Relaxed surfaces of Rh18Zn11B8 (P4/mbm)

Miller indices refer to the conventional cell with roughly a = 17.7 Å, c = 2.9 Å. A slab's termination, or an adsorbate's site, needn't be the most stable one. Unless it was free, the lattice is the bulk crystal's, which may come from another functional.

A (100) slab with S added as an adsorbate (32 B, 72 Rh, 1 S and 44 Zn atoms), relaxed in RPBE with the first 120 atoms held:
149
Lattice="5.7856 0 0 0 18.009 0 0 0 32.1029" pbc="T T F"
Rh 0 10.616 5.984
Rh 2.893 10.616 5.984
Zn 1.446 12.7 6.529
Zn 4.339 12.7 6.529
Rh 0 14.985 6.514
Rh 2.893 14.985 6.514
Zn 1.446 17.189 6.922
Zn 4.339 17.189 6.922
Zn 1.446 5.921 7.066
Zn 4.339 5.921 7.066
B 1.446 9.689 7.143
B 4.339 9.689 7.143
Rh 0 8.115 7.306
Rh 2.893 8.115 7.306
B 1.446 2.308 7.627
B 4.339 2.308 7.627
Rh 0 3.746 7.688
Rh 2.893 3.746 7.688
B 1.446 14.927 8.057
B 4.339 14.927 8.057
Rh 0 0.963 8.162
Rh 2.893 0.963 8.162
Rh 0 10.492 8.846
Rh 2.893 10.492 8.846
Rh 0 13.366 8.785
Rh 2.893 13.366 8.785
Rh 0 16.151 9.092
Rh 2.893 16.151 9.092
Rh 0 5.951 9.411
Rh 2.893 5.951 9.411
Zn 1.446 8.158 9.449
Zn 4.339 8.158 9.449
B 1.446 11.914 9.611
B 4.339 11.914 9.611
Zn 1.446 3.442 9.885
Zn 4.339 3.442 9.885
Zn 1.446 0.077 10.184
Zn 4.339 0.077 10.184
Zn 1.446 14.631 10.868
Zn 4.339 14.631 10.868
B 1.446 6.067 10.956
B 4.339 6.067 10.956
Zn 1.446 9.935 11.244
Zn 4.339 9.935 11.244
Rh 0 12.144 11.183
Rh 2.893 12.144 11.183
Rh 0 1.814 11.558
Rh 2.893 1.814 11.558
Rh 0 7.557 11.803
Rh 2.893 7.557 11.803
Rh 0 4.675 11.892
Rh 2.893 4.675 11.892
Rh 0 16.87 12.057
Rh 2.893 16.87 12.057
B 1.446 3.068 12.515
B 4.339 3.068 12.515
Rh 0 14.266 13.146
Rh 2.893 14.266 13.146
B 1.446 15.845 13.241
B 4.339 15.845 13.241
B 1.446 8.324 13.311
B 4.339 8.324 13.311
Zn 1.446 12.08 13.348
Zn 4.339 12.08 13.348
Rh 0 9.88 13.48
Rh 2.893 9.88 13.48
Zn 1.446 0.612 13.668
Zn 4.339 0.612 13.668
Rh 0 2.947 14.099
Rh 2.893 2.947 14.099
Zn 1.446 5.258 14.116
Zn 4.339 5.258 14.116
Rh 0 7.443 14.722
Rh 2.893 7.443 14.722
Rh 0 16.447 14.881
Rh 2.893 16.447 14.881
Rh 0 11.951 15.504
Rh 2.893 11.951 15.504
Zn 1.446 14.262 15.487
Zn 4.339 14.262 15.487
Zn 1.446 9.617 15.935
Zn 4.339 9.617 15.935
Rh 0 0.876 16.123
Rh 2.893 0.876 16.123
Zn 1.446 3.076 16.255
Zn 4.339 3.076 16.255
B 1.446 17.329 16.292
B 4.339 17.329 16.292
B 1.446 6.84 16.362
B 4.339 6.84 16.362
Rh 0 5.261 16.457
Rh 2.893 5.261 16.457
B 1.446 12.072 17.088
B 4.339 12.072 17.088
Rh 0 7.865 17.546
Rh 2.893 7.865 17.546
Rh 0 13.679 17.711
Rh 2.893 13.679 17.711
Rh 0 16.561 17.8
Rh 2.893 16.561 17.8
Rh 0 10.819 18.045
Rh 2.893 10.819 18.045
Zn 1.446 0.931 18.359
Zn 4.339 0.931 18.359
Rh 0 3.14 18.42
Rh 2.893 3.14 18.42
B 1.446 15.072 18.647
B 4.339 15.072 18.647
Zn 1.446 5.627 18.735
Zn 4.339 5.627 18.735
Zn 1.446 9.081 19.419
Zn 4.339 9.081 19.419
Zn 1.446 12.447 19.718
Zn 4.339 12.447 19.718
B 1.446 2.91 19.992
B 4.339 2.91 19.992
Rh 0 14.956 20.192
Rh 2.893 14.956 20.192
Zn 1.446 17.162 20.154
Zn 4.339 17.162 20.154
Rh 0 7.117 20.508
Rh 2.893 7.117 20.508
Rh 0.005 1.415 20.688
Rh 2.888 1.415 20.688
Rh 0 4.296 20.895
Rh 2.893 4.296 20.895
Rh 0 9.937 21.442
Rh 2.893 9.937 21.442
B 1.446 5.907 21.538
B 4.339 5.903 21.525
Rh 0.001 12.716 21.906
Rh 2.892 12.716 21.906
B 1.446 11.28 21.966
B 4.339 11.284 21.976
B 4.339 0.829 22.206
B 1.446 0.67 22.336
Rh 2.908 17.089 22.396
Rh 5.771 17.089 22.396
Zn 4.339 14.845 22.487
Zn 1.446 14.887 22.54
Zn 1.446 8.176 22.695
Zn 4.339 8.18 22.695
Rh 2.896 5.994 23.096
Rh 5.782 5.994 23.096
Zn 1.446 3.746 23.223
Zn 4.339 3.707 23.232
Rh 0.001 1.567 23.584
Rh 2.892 1.567 23.584
S 4.339 17.847 24.271

A (100) slab (16 B, 36 Rh and 22 Zn atoms), relaxed in r2SCAN:
74
Lattice="2.8577 0 0 0 17.6948 0 0 0 31.757" pbc="T T F"
Rh 0 10.478 7.229
Rh 0 14.747 7.747
Zn 1.429 12.519 7.761
Zn 1.429 16.89 8.206
Zn 1.429 5.814 8.269
B 1.429 9.524 8.345
Rh 0 7.961 8.488
B 1.429 2.259 8.827
Rh 0 3.684 8.883
B 1.429 14.666 9.272
Rh 0 0.944 9.407
Rh 0 10.285 10.041
Rh 0 13.119 9.975
Rh 0 15.863 10.315
Rh 0 5.857 10.545
Zn 1.429 8.02 10.595
B 1.429 11.692 10.796
Zn 1.429 3.408 11.044
Zn 1.429 0.058 11.369
Zn 1.429 14.358 12.035
B 1.429 5.976 12.074
Zn 1.429 9.753 12.375
Rh 0 11.92 12.351
Rh 0 1.785 12.66
Rh 0 7.455 12.893
Rh 0 4.612 13.013
Rh 0 16.578 13.198
B 1.429 3.017 13.617
Rh 0 13.999 14.267
B 1.429 8.191 14.395
B 1.429 15.565 14.37
Zn 1.429 11.869 14.466
Rh 0 9.727 14.578
Zn 1.429 0.604 14.762
Rh 0 2.89 15.184
Zn 1.429 5.146 15.207
Rh 0 7.299 15.77
Rh 0 16.146 15.987
Rh 0 11.737 16.573
Zn 1.429 13.994 16.55
Zn 1.429 9.452 16.995
Rh 0 0.88 17.179
Zn 1.429 3.022 17.291
B 1.429 6.717 17.387
B 1.429 17.038 17.362
Rh 0 5.151 17.49
B 1.429 11.864 18.14
Rh 0 7.73 18.559
Rh 0 13.459 18.744
Rh 0 16.302 18.864
Rh 0 10.633 19.097
Zn 1.429 0.906 19.382
Rh 0 3.072 19.406
Zn 1.429 5.511 19.722
B 1.429 14.824 19.683
Zn 1.429 8.905 20.388
Zn 1.429 12.255 20.713
B 1.429 2.845 20.961
Rh 0 14.704 21.212
Zn 1.429 16.868 21.162
Rh 0 7.016 21.442
Rh 0 1.437 21.716
Rh 0 4.271 21.782
Rh 0 9.792 22.35
B 1.429 5.818 22.485
B 1.429 11.107 22.93
Rh 0 12.532 22.874
Rh 0 16.809 23.269
B 1.429 0.677 23.412
Zn 1.429 14.662 23.488
Zn 1.429 8.043 23.551
Zn 1.429 3.671 23.996
Rh 0 5.9 24.01
Rh 0 1.631 24.528

A (100) slab with H added as an adsorbate (32 B, 1 H, 72 Rh and 44 Zn atoms), relaxed in r2SCAN with the first 120 atoms held:
149
Lattice="5.7155 0 0 0 17.6948 0 0 0 31.757" pbc="T T F"
Rh 0 10.478 5.979
Rh 2.858 10.478 5.979
Zn 1.429 12.519 6.511
Zn 4.287 12.519 6.511
Rh 0 14.747 6.497
Rh 2.858 14.747 6.497
Zn 1.429 5.814 7.019
Zn 4.287 5.814 7.019
Zn 1.429 16.89 6.956
Zn 4.287 16.89 6.956
B 1.429 9.524 7.095
B 4.287 9.524 7.095
Rh 0 7.961 7.238
Rh 2.858 7.961 7.238
B 1.429 2.259 7.577
B 4.287 2.259 7.577
Rh 0 3.684 7.633
Rh 2.858 3.684 7.633
B 1.429 14.666 8.022
B 4.287 14.666 8.022
Rh 0 0.944 8.157
Rh 2.858 0.944 8.157
Rh 0 13.119 8.725
Rh 2.858 13.119 8.725
Rh 0 10.285 8.791
Rh 2.858 10.285 8.791
Rh 0 15.863 9.065
Rh 2.858 15.863 9.065
Rh 0 5.857 9.295
Rh 2.858 5.857 9.295
Zn 1.429 8.02 9.345
Zn 4.287 8.02 9.345
B 1.429 11.692 9.546
B 4.287 11.692 9.546
Zn 1.429 3.408 9.794
Zn 4.287 3.408 9.794
Zn 1.429 0.058 10.119
Zn 4.287 0.058 10.119
B 1.429 5.976 10.824
B 4.287 5.976 10.824
Zn 1.429 14.358 10.785
Zn 4.287 14.358 10.785
Zn 1.429 9.753 11.125
Zn 4.287 9.753 11.125
Rh 0 11.92 11.101
Rh 2.858 11.92 11.101
Rh 0 1.785 11.41
Rh 2.858 1.785 11.41
Rh 0 7.455 11.643
Rh 2.858 7.455 11.643
Rh 0 4.612 11.763
Rh 2.858 4.612 11.763
Rh 0 16.578 11.948
Rh 2.858 16.578 11.948
B 1.429 3.017 12.367
B 4.287 3.017 12.367
Rh 0 13.999 13.017
Rh 2.858 13.999 13.017
B 1.429 8.191 13.145
B 4.287 8.191 13.145
B 1.429 15.565 13.12
B 4.287 15.565 13.12
Zn 1.429 11.869 13.216
Zn 4.287 11.869 13.216
Rh 0 9.727 13.328
Rh 2.858 9.727 13.328
Zn 1.429 0.604 13.512
Zn 4.287 0.604 13.512
Rh 0 2.89 13.934
Rh 2.858 2.89 13.934
Zn 1.429 5.146 13.957
Zn 4.287 5.146 13.957
Rh 0 7.299 14.52
Rh 2.858 7.299 14.52
Rh 0 16.146 14.737
Rh 2.858 16.146 14.737
Rh 0 11.737 15.323
Rh 2.858 11.737 15.323
Zn 1.429 13.994 15.3
Zn 4.287 13.994 15.3
Zn 1.429 9.452 15.745
Zn 4.287 9.452 15.745
Rh 0 0.88 15.929
Rh 2.858 0.88 15.929
Zn 1.429 3.022 16.041
Zn 4.287 3.022 16.041
B 1.429 6.717 16.137
B 4.287 6.717 16.137
B 1.429 17.038 16.112
B 4.287 17.038 16.112
Rh 0 5.151 16.24
Rh 2.858 5.151 16.24
B 1.429 11.864 16.89
B 4.287 11.864 16.89
Rh 0 7.73 17.309
Rh 2.858 7.73 17.309
Rh 0 13.459 17.494
Rh 2.858 13.459 17.494
Rh 0 16.302 17.614
Rh 2.858 16.302 17.614
Rh 0 10.633 17.847
Rh 2.858 10.633 17.847
Zn 1.429 0.906 18.132
Zn 4.287 0.906 18.132
Rh 0 3.072 18.156
Rh 2.858 3.072 18.156
B 1.429 14.824 18.433
B 4.287 14.824 18.433
Zn 1.429 5.511 18.472
Zn 4.287 5.511 18.472
Zn 1.429 8.905 19.138
Zn 4.287 8.905 19.138
Zn 1.429 12.255 19.463
Zn 4.287 12.255 19.463
B 1.429 2.845 19.711
B 4.287 2.845 19.711
Zn 1.429 16.868 19.912
Zn 4.287 16.868 19.912
Rh 0 14.704 19.962
Rh 2.858 14.704 19.962
Rh 0.006 7.016 20.192
Rh 2.851 7.016 20.192
Rh 0 1.442 20.466
Rh 2.857 1.442 20.466
Rh 0.006 4.28 20.534
Rh 2.851 4.28 20.534
Rh 2.859 9.784 21.104
Rh 5.714 9.784 21.104
B 4.287 5.814 21.205
B 1.429 5.821 21.258
Rh 0 12.524 21.626
Rh 2.858 12.524 21.626
B 1.429 11.1 21.674
B 4.287 11.102 21.68
Rh 0 16.809 22.019
Rh 2.858 16.809 22.019
B 1.429 0.671 22.172
B 4.287 0.666 22.186
Zn 1.429 14.658 22.227
Zn 4.287 14.658 22.225
Zn 1.429 8.019 22.29
Zn 4.287 8.066 22.331
Zn 1.429 3.698 22.741
Zn 4.287 3.677 22.746
Rh 2.923 5.909 22.784
Rh 5.65 5.909 22.784
Rh 0.005 1.643 23.269
Rh 2.853 1.643 23.269
H 4.287 6.579 23.846

A (100) slab with H added as an adsorbate (32 B, 1 H, 72 Rh and 44 Zn atoms), relaxed in r2SCAN with the first 120 atoms held:
149
Lattice="5.7155 0 0 0 17.6948 0 0 0 31.757" pbc="T T F"
Rh 0 10.478 5.979
Rh 2.858 10.478 5.979
Zn 1.429 12.519 6.511
Zn 4.287 12.519 6.511
Rh 0 14.747 6.497
Rh 2.858 14.747 6.497
Zn 1.429 5.814 7.019
Zn 4.287 5.814 7.019
Zn 1.429 16.89 6.956
Zn 4.287 16.89 6.956
B 1.429 9.524 7.095
B 4.287 9.524 7.095
Rh 0 7.961 7.238
Rh 2.858 7.961 7.238
B 1.429 2.259 7.577
B 4.287 2.259 7.577
Rh 0 3.684 7.633
Rh 2.858 3.684 7.633
B 1.429 14.666 8.022
B 4.287 14.666 8.022
Rh 0 0.944 8.157
Rh 2.858 0.944 8.157
Rh 0 13.119 8.725
Rh 2.858 13.119 8.725
Rh 0 10.285 8.791
Rh 2.858 10.285 8.791
Rh 0 15.863 9.065
Rh 2.858 15.863 9.065
Rh 0 5.857 9.295
Rh 2.858 5.857 9.295
Zn 1.429 8.02 9.345
Zn 4.287 8.02 9.345
B 1.429 11.692 9.546
B 4.287 11.692 9.546
Zn 1.429 3.408 9.794
Zn 4.287 3.408 9.794
Zn 1.429 0.058 10.119
Zn 4.287 0.058 10.119
B 1.429 5.976 10.824
B 4.287 5.976 10.824
Zn 1.429 14.358 10.785
Zn 4.287 14.358 10.785
Zn 1.429 9.753 11.125
Zn 4.287 9.753 11.125
Rh 0 11.92 11.101
Rh 2.858 11.92 11.101
Rh 0 1.785 11.41
Rh 2.858 1.785 11.41
Rh 0 7.455 11.643
Rh 2.858 7.455 11.643
Rh 0 4.612 11.763
Rh 2.858 4.612 11.763
Rh 0 16.578 11.948
Rh 2.858 16.578 11.948
B 1.429 3.017 12.367
B 4.287 3.017 12.367
Rh 0 13.999 13.017
Rh 2.858 13.999 13.017
B 1.429 8.191 13.145
B 4.287 8.191 13.145
B 1.429 15.565 13.12
B 4.287 15.565 13.12
Zn 1.429 11.869 13.216
Zn 4.287 11.869 13.216
Rh 0 9.727 13.328
Rh 2.858 9.727 13.328
Zn 1.429 0.604 13.512
Zn 4.287 0.604 13.512
Rh 0 2.89 13.934
Rh 2.858 2.89 13.934
Zn 1.429 5.146 13.957
Zn 4.287 5.146 13.957
Rh 0 7.299 14.52
Rh 2.858 7.299 14.52
Rh 0 16.146 14.737
Rh 2.858 16.146 14.737
Rh 0 11.737 15.323
Rh 2.858 11.737 15.323
Zn 1.429 13.994 15.3
Zn 4.287 13.994 15.3
Zn 1.429 9.452 15.745
Zn 4.287 9.452 15.745
Rh 0 0.88 15.929
Rh 2.858 0.88 15.929
Zn 1.429 3.022 16.041
Zn 4.287 3.022 16.041
B 1.429 6.717 16.137
B 4.287 6.717 16.137
B 1.429 17.038 16.112
B 4.287 17.038 16.112
Rh 0 5.151 16.24
Rh 2.858 5.151 16.24
B 1.429 11.864 16.89
B 4.287 11.864 16.89
Rh 0 7.73 17.309
Rh 2.858 7.73 17.309
Rh 0 13.459 17.494
Rh 2.858 13.459 17.494
Rh 0 16.302 17.614
Rh 2.858 16.302 17.614
Rh 0 10.633 17.847
Rh 2.858 10.633 17.847
Zn 1.429 0.906 18.132
Zn 4.287 0.906 18.132
Rh 0 3.072 18.156
Rh 2.858 3.072 18.156
B 1.429 14.824 18.433
B 4.287 14.824 18.433
Zn 1.429 5.511 18.472
Zn 4.287 5.511 18.472
Zn 1.429 8.905 19.138
Zn 4.287 8.905 19.138
Zn 1.429 12.255 19.463
Zn 4.287 12.255 19.463
B 1.429 2.845 19.711
B 4.287 2.845 19.711
Zn 1.429 16.868 19.912
Zn 4.287 16.868 19.912
Rh 0 14.704 19.962
Rh 2.858 14.704 19.962
Rh 2.857 7.018 20.206
Rh 5.714 7.003 20.164
Rh 2.855 1.435 20.46
Rh 5.712 1.445 20.468
Rh 0.004 4.282 20.533
Rh 2.861 4.266 20.557
Rh 0 9.794 21.084
Rh 2.858 9.774 21.119
B 1.449 5.822 21.239
B 4.268 5.823 21.24
Rh 0 12.524 21.626
Rh 2.858 12.522 21.624
B 1.43 11.1 21.678
B 4.286 11.099 21.678
Rh 0.001 16.808 22.015
Rh 2.859 16.807 22.021
B 1.434 0.668 22.173
B 4.286 0.669 22.171
Zn 1.43 14.657 22.226
Zn 4.288 14.657 22.226
Zn 1.402 8.034 22.3
Zn 4.315 8.033 22.298
Zn 1.408 3.701 22.773
Zn 4.313 3.702 22.775
Rh 0.003 5.922 22.765
Rh 2.857 5.906 22.788
Rh 0.003 1.635 23.263
Rh 2.861 1.654 23.251
H 0.017 6.476 24.28

A (100) slab with S added as an adsorbate (32 B, 72 Rh, 1 S and 44 Zn atoms), relaxed in r2SCAN with the first 120 atoms held:
149
Lattice="5.7155 0 0 0 17.6948 0 0 0 31.757" pbc="T T F"
Rh 0 10.478 5.979
Rh 2.858 10.478 5.979
Zn 1.429 12.519 6.511
Zn 4.287 12.519 6.511
Rh 0 14.747 6.497
Rh 2.858 14.747 6.497
Zn 1.429 5.814 7.019
Zn 4.287 5.814 7.019
Zn 1.429 16.89 6.956
Zn 4.287 16.89 6.956
B 1.429 9.524 7.095
B 4.287 9.524 7.095
Rh 0 7.961 7.238
Rh 2.858 7.961 7.238
B 1.429 2.259 7.577
B 4.287 2.259 7.577
Rh 0 3.684 7.633
Rh 2.858 3.684 7.633
B 1.429 14.666 8.022
B 4.287 14.666 8.022
Rh 0 0.944 8.157
Rh 2.858 0.944 8.157
Rh 0 13.119 8.725
Rh 2.858 13.119 8.725
Rh 0 10.285 8.791
Rh 2.858 10.285 8.791
Rh 0 15.863 9.065
Rh 2.858 15.863 9.065
Rh 0 5.857 9.295
Rh 2.858 5.857 9.295
Zn 1.429 8.02 9.345
Zn 4.287 8.02 9.345
B 1.429 11.692 9.546
B 4.287 11.692 9.546
Zn 1.429 3.408 9.794
Zn 4.287 3.408 9.794
Zn 1.429 0.058 10.119
Zn 4.287 0.058 10.119
B 1.429 5.976 10.824
B 4.287 5.976 10.824
Zn 1.429 14.358 10.785
Zn 4.287 14.358 10.785
Zn 1.429 9.753 11.125
Zn 4.287 9.753 11.125
Rh 0 11.92 11.101
Rh 2.858 11.92 11.101
Rh 0 1.785 11.41
Rh 2.858 1.785 11.41
Rh 0 7.455 11.643
Rh 2.858 7.455 11.643
Rh 0 4.612 11.763
Rh 2.858 4.612 11.763
Rh 0 16.578 11.948
Rh 2.858 16.578 11.948
B 1.429 3.017 12.367
B 4.287 3.017 12.367
Rh 0 13.999 13.017
Rh 2.858 13.999 13.017
B 1.429 8.191 13.145
B 4.287 8.191 13.145
B 1.429 15.565 13.12
B 4.287 15.565 13.12
Zn 1.429 11.869 13.216
Zn 4.287 11.869 13.216
Rh 0 9.727 13.328
Rh 2.858 9.727 13.328
Zn 1.429 0.604 13.512
Zn 4.287 0.604 13.512
Rh 0 2.89 13.934
Rh 2.858 2.89 13.934
Zn 1.429 5.146 13.957
Zn 4.287 5.146 13.957
Rh 0 7.299 14.52
Rh 2.858 7.299 14.52
Rh 0 16.146 14.737
Rh 2.858 16.146 14.737
Rh 0 11.737 15.323
Rh 2.858 11.737 15.323
Zn 1.429 13.994 15.3
Zn 4.287 13.994 15.3
Zn 1.429 9.452 15.745
Zn 4.287 9.452 15.745
Rh 0 0.88 15.929
Rh 2.858 0.88 15.929
Zn 1.429 3.022 16.041
Zn 4.287 3.022 16.041
B 1.429 6.717 16.137
B 4.287 6.717 16.137
B 1.429 17.038 16.112
B 4.287 17.038 16.112
Rh 0 5.151 16.24
Rh 2.858 5.151 16.24
B 1.429 11.864 16.89
B 4.287 11.864 16.89
Rh 0 7.73 17.309
Rh 2.858 7.73 17.309
Rh 0 13.459 17.494
Rh 2.858 13.459 17.494
Rh 0 16.302 17.614
Rh 2.858 16.302 17.614
Rh 0 10.633 17.847
Rh 2.858 10.633 17.847
Zn 1.429 0.906 18.132
Zn 4.287 0.906 18.132
Rh 0 3.072 18.156
Rh 2.858 3.072 18.156
B 1.429 14.824 18.433
B 4.287 14.824 18.433
Zn 1.429 5.511 18.472
Zn 4.287 5.511 18.472
Zn 1.429 8.905 19.138
Zn 4.287 8.905 19.138
Zn 1.429 12.255 19.463
Zn 4.287 12.255 19.463
B 1.429 2.845 19.711
B 4.287 2.845 19.711
Zn 1.429 16.868 19.912
Zn 4.287 16.868 19.912
Rh 0 14.704 19.962
Rh 2.858 14.704 19.962
Rh 0 7.025 20.239
Rh 2.858 7.031 20.192
Rh 0 1.449 20.467
Rh 2.858 1.456 20.503
Rh 0 4.28 20.522
Rh 2.858 4.292 20.508
Rh 0 9.794 21.108
Rh 2.858 9.792 21.104
B 1.433 5.844 21.241
B 4.282 5.844 21.241
Rh 0 12.529 21.623
Rh 2.858 12.531 21.628
B 1.43 11.107 21.687
B 4.286 11.107 21.687
Rh 0 16.835 22.031
Rh 2.858 16.786 22.011
B 1.438 0.635 22.232
B 4.277 0.635 22.232
Zn 1.422 14.656 22.229
Zn 4.294 14.656 22.229
Zn 1.42 8.044 22.313
Zn 4.295 8.044 22.313
Zn 1.565 3.614 22.608
Zn 4.151 3.614 22.608
Rh 0 5.801 22.791
Rh 2.858 5.942 22.755
Rh 2.858 1.56 23.344
Rh 0 1.694 23.267
S 0 3.87 24.369

A (100) slab with S added as an adsorbate (32 B, 72 Rh, 1 S and 44 Zn atoms), relaxed in r2SCAN with the first 120 atoms held:
149
Lattice="5.7155 0 0 0 17.6948 0 0 0 31.757" pbc="T T F"
Rh 0 10.478 5.979
Rh 2.858 10.478 5.979
Zn 1.429 12.519 6.511
Zn 4.287 12.519 6.511
Rh 0 14.747 6.497
Rh 2.858 14.747 6.497
Zn 1.429 5.814 7.019
Zn 4.287 5.814 7.019
Zn 1.429 16.89 6.956
Zn 4.287 16.89 6.956
B 1.429 9.524 7.095
B 4.287 9.524 7.095
Rh 0 7.961 7.238
Rh 2.858 7.961 7.238
B 1.429 2.259 7.577
B 4.287 2.259 7.577
Rh 0 3.684 7.633
Rh 2.858 3.684 7.633
B 1.429 14.666 8.022
B 4.287 14.666 8.022
Rh 0 0.944 8.157
Rh 2.858 0.944 8.157
Rh 0 13.119 8.725
Rh 2.858 13.119 8.725
Rh 0 10.285 8.791
Rh 2.858 10.285 8.791
Rh 0 15.863 9.065
Rh 2.858 15.863 9.065
Rh 0 5.857 9.295
Rh 2.858 5.857 9.295
Zn 1.429 8.02 9.345
Zn 4.287 8.02 9.345
B 1.429 11.692 9.546
B 4.287 11.692 9.546
Zn 1.429 3.408 9.794
Zn 4.287 3.408 9.794
Zn 1.429 0.058 10.119
Zn 4.287 0.058 10.119
B 1.429 5.976 10.824
B 4.287 5.976 10.824
Zn 1.429 14.358 10.785
Zn 4.287 14.358 10.785
Zn 1.429 9.753 11.125
Zn 4.287 9.753 11.125
Rh 0 11.92 11.101
Rh 2.858 11.92 11.101
Rh 0 1.785 11.41
Rh 2.858 1.785 11.41
Rh 0 7.455 11.643
Rh 2.858 7.455 11.643
Rh 0 4.612 11.763
Rh 2.858 4.612 11.763
Rh 0 16.578 11.948
Rh 2.858 16.578 11.948
B 1.429 3.017 12.367
B 4.287 3.017 12.367
Rh 0 13.999 13.017
Rh 2.858 13.999 13.017
B 1.429 8.191 13.145
B 4.287 8.191 13.145
B 1.429 15.565 13.12
B 4.287 15.565 13.12
Zn 1.429 11.869 13.216
Zn 4.287 11.869 13.216
Rh 0 9.727 13.328
Rh 2.858 9.727 13.328
Zn 1.429 0.604 13.512
Zn 4.287 0.604 13.512
Rh 0 2.89 13.934
Rh 2.858 2.89 13.934
Zn 1.429 5.146 13.957
Zn 4.287 5.146 13.957
Rh 0 7.299 14.52
Rh 2.858 7.299 14.52
Rh 0 16.146 14.737
Rh 2.858 16.146 14.737
Rh 0 11.737 15.323
Rh 2.858 11.737 15.323
Zn 1.429 13.994 15.3
Zn 4.287 13.994 15.3
Zn 1.429 9.452 15.745
Zn 4.287 9.452 15.745
Rh 0 0.88 15.929
Rh 2.858 0.88 15.929
Zn 1.429 3.022 16.041
Zn 4.287 3.022 16.041
B 1.429 6.717 16.137
B 4.287 6.717 16.137
B 1.429 17.038 16.112
B 4.287 17.038 16.112
Rh 0 5.151 16.24
Rh 2.858 5.151 16.24
B 1.429 11.864 16.89
B 4.287 11.864 16.89
Rh 0 7.73 17.309
Rh 2.858 7.73 17.309
Rh 0 13.459 17.494
Rh 2.858 13.459 17.494
Rh 0 16.302 17.614
Rh 2.858 16.302 17.614
Rh 0 10.633 17.847
Rh 2.858 10.633 17.847
Zn 1.429 0.906 18.132
Zn 4.287 0.906 18.132
Rh 0 3.072 18.156
Rh 2.858 3.072 18.156
B 1.429 14.824 18.433
B 4.287 14.824 18.433
Zn 1.429 5.511 18.472
Zn 4.287 5.511 18.472
Zn 1.429 8.905 19.138
Zn 4.287 8.905 19.138
Zn 1.429 12.255 19.463
Zn 4.287 12.255 19.463
B 1.429 2.845 19.711
B 4.287 2.845 19.711
Zn 1.429 16.868 19.912
Zn 4.287 16.868 19.912
Rh 0 14.704 19.962
Rh 2.858 14.704 19.962
Rh 0.002 7.025 20.219
Rh 2.855 7.025 20.219
Rh 2.859 1.446 20.47
Rh 5.715 1.446 20.47
Rh 2.871 4.286 20.539
Rh 5.702 4.286 20.539
Rh 2.864 9.806 21.081
Rh 5.709 9.806 21.081
B 1.429 5.807 21.206
B 4.287 5.807 21.273
Rh 0.001 12.533 21.63
Rh 2.856 12.533 21.63
B 1.429 11.108 21.678
B 4.287 11.114 21.681
Rh 0 16.81 22.015
Rh 2.858 16.81 22.015
B 1.429 0.653 22.216
B 4.287 0.68 22.152
Zn 1.429 14.664 22.226
Zn 4.287 14.661 22.229
Zn 4.287 8.027 22.269
Zn 1.429 8.264 22.473
Zn 1.429 3.63 22.669
Zn 4.287 3.717 22.764
Rh 0.066 5.907 22.795
Rh 2.792 5.907 22.795
Rh 2.875 1.636 23.273
Rh 5.698 1.636 23.273
S 1.429 6.998 24.391

A (110) slab (16 B, 36 Rh and 22 Zn atoms), relaxed in r2SCAN with the first 57 atoms held:
74
Lattice="2.8577 0 0 0 25.0242 0 0 0 26.5708" pbc="T T F"
Rh 0 4.837 6.084
Rh 0 7.675 6.084
Zn 1.429 0.097 6.4
Zn 1.429 12.415 6.4
B 1.429 16.02 6.456
B 1.429 21.516 6.456
Rh 0 14.58 6.56
Rh 0 22.956 6.56
B 1.429 3.531 6.665
B 1.429 8.981 6.665
Rh 0 2.112 7.107
Rh 0 10.401 7.107
Rh 0 17.288 7.119
Rh 0 20.249 7.119
Zn 1.429 6.256 7.75
Zn 1.429 18.768 8.611
Rh 0 4.316 8.726
Rh 0 8.196 8.726
Rh 0 12.847 8.665
Zn 1.429 15.289 8.685
Zn 1.429 22.248 8.685
Rh 0 24.69 8.665
Zn 1.429 1.948 9.321
Zn 1.429 10.564 9.321
Rh 0 17.178 10.051
Rh 0 20.358 10.051
B 1.429 13.058 10.208
B 1.429 24.478 10.208
B 1.429 4.679 10.272
B 1.429 7.833 10.272
Rh 0 6.256 10.822
Rh 0 14.607 10.931
Rh 0 22.929 10.931
Rh 0 0.653 11.212
Rh 0 3.478 11.239
Rh 0 9.034 11.239
Rh 0 11.859 11.212
B 1.429 16.211 11.253
B 1.429 21.325 11.253
Zn 1.429 18.768 11.562
Zn 1.429 2.044 12.829
Zn 1.429 4.989 12.829
Zn 1.429 7.523 12.829
Zn 1.429 10.468 12.829
Zn 1.429 13.447 12.829
Rh 0 16.761 12.829
Rh 0 20.776 12.829
Zn 1.429 24.09 12.829
Zn 1.429 18.768 14.096
Rh 0 0.653 14.447
Rh 0 3.478 14.419
Rh 0 9.034 14.419
Rh 0 11.859 14.447
B 1.429 16.211 14.406
B 1.429 21.325 14.406
Rh 0 14.607 14.728
Rh 0 22.929 14.728
Rh 0 6.256 14.849
B 1.429 4.652 15.522
B 1.429 7.86 15.522
B 1.429 13.002 15.511
B 1.429 24.535 15.511
Rh 0 17.204 15.659
Rh 0 20.332 15.659
Zn 1.429 1.994 16.304
Zn 1.429 10.518 16.304
Zn 1.429 15.272 16.916
Zn 1.429 22.264 16.916
Rh 0 4.195 16.999
Rh 0 8.318 16.999
Rh 0 13.013 16.991
Rh 0 24.524 16.991
Zn 1.429 18.768 17.094
Zn 1.429 6.256 17.547
